Relaxed crystal structures

PbSO3 (P21/m), relaxed in PBE:
{"group": "P2_1/m", "cell": {"a": 4.57, "b": 5.421, "c": 6.535, "beta": 106.84}, "sites": [["Pb", "2e", 0.1378, 0.25, 0.2814], ["S", "2e", 0.4141, 0.25, 0.8248], ["O", "2e", 0.7656, 0.25, 0.8704], ["O", "4f", 0.3037, 0.025, 0.6728]]}

BaSO3 (P21/m), relaxed in PBE:
{"group": "P2_1/m", "cell": {"a": 4.704, "b": 5.556, "c": 6.785, "beta": 106.78}, "sites": [["Ba", "2e", 0.1554, 0.25, 0.275], ["S", "2e", 0.4244, 0.25, 0.8231], ["O", "2e", 0.7683, 0.25, 0.8728], ["O", "4f", 0.3224, 0.0297, 0.6792]]}

BaCO3 (P21/m), relaxed in PBE:
{"group": "P2_1/m", "cell": {"a": 4.588, "b": 5.333, "c": 7.072, "beta": 110.45}, "sites": [["Ba", "2e", 0.0968, 0.25, 0.271], ["C", "2e", 0.5048, 0.25, 0.7419], ["O", "2e", 0.7919, 0.25, 0.8647], ["O", "4f", 0.365, 0.0393, 0.6759]]}

BaSeO3 (P21/m), relaxed in PBE:
{"group": "P2_1/m", "cell": {"a": 4.736, "b": 5.75, "c": 7.031, "beta": 107.91}, "sites": [["Ba", "2e", 0.1537, 0.25, 0.2952], ["Se", "2e", 0.4349, 0.25, 0.8362], ["O", "2e", 0.8141, 0.25, 0.8871], ["O", "4f", 0.3273, 0.0173, 0.675]]}

CaCO3 (P21/m), relaxed in PBE:
{"group": "P2_1/m", "cell": {"a": 4.061, "b": 5.003, "c": 6.302, "beta": 108.67}, "sites": [["Ca", "2e", 0.1047, 0.25, 0.2749], ["C", "2e", 0.5074, 0.25, 0.7513], ["O", "2e", 0.8225, 0.25, 0.8855], ["O", "4f", 0.3552, 0.0259, 0.6759]]}

SrCO3 (P21/m), relaxed in PBE:
{"group": "P2_1/m", "cell": {"a": 4.325, "b": 5.138, "c": 6.614, "beta": 109.26}, "sites": [["Sr", "2e", 0.1022, 0.25, 0.2725], ["C", "2e", 0.5049, 0.25, 0.7458], ["O", "2e", 0.8064, 0.25, 0.8722], ["O", "4f", 0.3589, 0.0316, 0.6763]]}

SrSO3 (P21/m), relaxed in PBE:
{"group": "P2_1/m", "cell": {"a": 4.481, "b": 5.343, "c": 6.454, "beta": 106.92}, "sites": [["Sr", "2e", 0.1545, 0.25, 0.2801], ["S", "2e", 0.4273, 0.25, 0.8271], ["O", "2e", 0.7883, 0.25, 0.8785], ["O", "4f", 0.3204, 0.0217, 0.6747]]}

MgCO3 (Pmmn), relaxed in PBE:
{"group": "Pmmn", "origin": 2, "cell": {"a": 3.336, "b": 5.015, "c": 6.04}, "sites": [["Mg", "2a", 0.25, 0.25, 0.1701], ["C", "2a", 0.25, 0.25, 0.7052], ["O", "2a", 0.25, 0.25, 0.501], ["O", "4e", 0.25, 0.0299, 0.827]]}

SrCO3 (Pmmn), relaxed in PBE:
{"group": "Pmmn", "origin": 2, "cell": {"a": 4.026, "b": 5.522, "c": 6.797}, "sites": [["Sr", "2a", 0.25, 0.25, 0.1916], ["C", "2a", 0.25, 0.25, 0.7306], ["O", "2a", 0.25, 0.25, 0.546], ["O", "4e", 0.25, 0.0472, 0.8335]]}

CaSO3 (P21/m), relaxed in PBE:
{"group": "P2_1/m", "cell": {"a": 4.297, "b": 5.196, "c": 6.188, "beta": 107.52}, "sites": [["Ca", "2e", 0.1505, 0.25, 0.2878], ["S", "2e", 0.431, 0.25, 0.8317], ["O", "2e", 0.8078, 0.25, 0.8889], ["O", "4f", 0.3204, 0.016, 0.6696]]}
